Relaxed crystal structures

HgCd4Te5 (I-4m2), relaxed in r2SCAN+rVV10:
{"group": "I-4m2", "cell": {"a": 4.612, "c": 32.555}, "sites": [["Hg", "2a", 0, 0, 0], ["Cd", "4e", 0, 0, 0.2], ["Cd", "4e", 0, 0, 0.4], ["Te", "2c", 0, 0.5, 0.25], ["Te", "4f", 0, 0.5, 0.0502], ["Te", "4f", 0, 0.5, 0.65]]}

Cs2CdTe2 (Ibam), relaxed in r2SCANh:
{"group": "Ibam", "cell": {"a": 8.001, "b": 15.48, "c": 7.464}, "sites": [["Cs", "8j", 0.1781, 0.3566, 0], ["Cd", "4a", 0, 0, 0.25], ["Te", "8j", 0.1885, 0.1029, 0]]}
